Relaxed structures from a DFT study of the aqueous cleavage of the Si-Si bond of SiH(SiH3)2-SiH3 (a cluster model of silicon) by NH2O⁻; 3 further explicit waters

They can include metastable forms and fragments. Learned potentials proposed many of the starting structures.

The reactants' complex (18 H, 1 N, 4 O and 4 Si atoms, charge -1, singlet), relaxed in B3LYP-D4 in a continuum of water:
27
pbc="F F F"
Si 1.655 -1.826 1.397
Si 2.023 0.367 0.651
Si 0.676 1.874 1.821
Si 1.775 0.568 -1.666
O -0.836 0.162 -0.047
N -1.618 1.098 -0.791
O -2.386 -0.346 -2.974
O -2.43 -0.56 1.867
O -1.012 -2.144 -1.188
H 2.019 -2.823 0.353
H 0.245 -2.061 1.792
H 2.509 -2.097 2.587
H 3.46 0.648 0.976
H 1.528 2.764 2.669
H -0.254 1.194 2.758
H -0.087 2.781 0.926
H 1.24 -0.669 -2.289
H 3.102 0.822 -2.302
H 0.905 1.712 -2.041
H -1.029 1.922 -0.954
H -2.364 1.435 -0.171
H -2.009 -1.176 -2.623
H -2.159 0.292 -2.225
H -1.763 -0.277 1.15
H -2.124 -0.118 2.673
H -0.157 -2.322 -1.605
H -0.908 -1.221 -0.747

The products' complex (18 H, 1 N, 4 O and 4 Si atoms, charge -1, singlet), relaxed in B3LYP-D4 in a continuum of water:
27
pbc="F F F"
Si 0.16 2.405 2.437
Si 0.122 1.633 0.202
Si -1.986 1.614 -0.876
Si 1.132 -1.648 -2.676
O -0.263 -0.142 0.713
N 0.805 -0.857 1.318
O 0.532 3.255 -0.482
O 0.378 -3.566 1.076
O -1.663 -2.171 -0.412
H -0.904 3.437 2.631
H -0.076 1.37 3.49
H 1.439 3.087 2.802
H 1.413 1.121 -0.36
H -1.849 1.355 -2.341
H -2.63 2.959 -0.768
H -2.988 0.631 -0.371
H 2.201 -1.393 -3.676
H 0.442 -2.914 -3.024
H 1.748 -1.77 -1.335
H 0.579 -2.587 1.199
H 0.931 -0.486 2.268
H -0.132 3.942 -0.324
H 1.664 -0.611 0.806
H 1.093 -3.897 0.512
H -1.215 -1.358 -0.061
H 0.168 -0.526 -2.7
H -1.102 -2.883 -0.049

An intermediate (18 H, 1 N, 4 O and 4 Si atoms, charge -1, singlet), relaxed in B3LYP-D4 in a continuum of water:
27
pbc="F F F"
Si -1.508 -1.287 -1.677
Si 0.426 -1.084 -0.363
Si 0.166 -1.444 1.945
Si 0.887 -3.515 -0.687
O 0.219 0.796 -0.064
N 0.507 1.659 -1.162
O 1.345 2.298 1.947
O -2.162 1.671 0.886
O 0.583 4.207 -0.107
H -2.159 0.001 -2.064
H -1.26 -2.035 -2.944
H -2.523 -2.07 -0.916
H 1.725 -0.777 -1.051
H 1.476 -1.825 2.551
H -0.742 -2.611 2.14
H -0.374 -0.327 2.772
H -0.256 -4.477 -0.518
H 1.953 -4.092 0.206
H 1.397 -3.813 -2.07
H -0.192 1.476 -1.893
H 1.408 1.355 -1.556
H 0.974 1.644 1.307
H 1.188 3.141 1.479
H -1.98 1.994 1.781
H -1.284 1.34 0.561
H 0.523 3.311 -0.556
H -0.337 4.466 0.053

An intermediate (18 H, 1 N, 4 O and 4 Si atoms, charge -1, singlet), relaxed in B3LYP-D4 in a continuum of water:
27
pbc="F F F"
Si -0.723 1.495 -0.625
Si -0.63 -0.845 -0.845
Si -2.7 -1.813 -1.386
Si -1.851 -0.538 2.515
O 0.328 -1.212 -2.212
N 1.689 -0.766 -2.053
O 2.783 0.473 0.289
O 3.006 3.149 -0.205
O 1.447 0.128 2.709
H -2.132 1.958 -0.747
H -0.181 1.989 0.665
H 0.052 2.137 -1.724
H 0.037 -1.504 0.305
H -3.79 -0.809 -1.28
H -2.689 -2.328 -2.785
H -3.014 -2.952 -0.485
H -2.369 -1.975 2.569
H -3.16 0.13 2.942
H -2.096 -0.363 1.001
H 1.852 -0.121 -2.833
H 2.261 -1.593 -2.25
H 2.341 0.008 -0.464
H 2.245 0.29 1.094
H 2.121 3.533 -0.117
H 2.88 2.184 -0.02
H 1.831 -0.611 3.206
H 0.461 -0.046 2.734
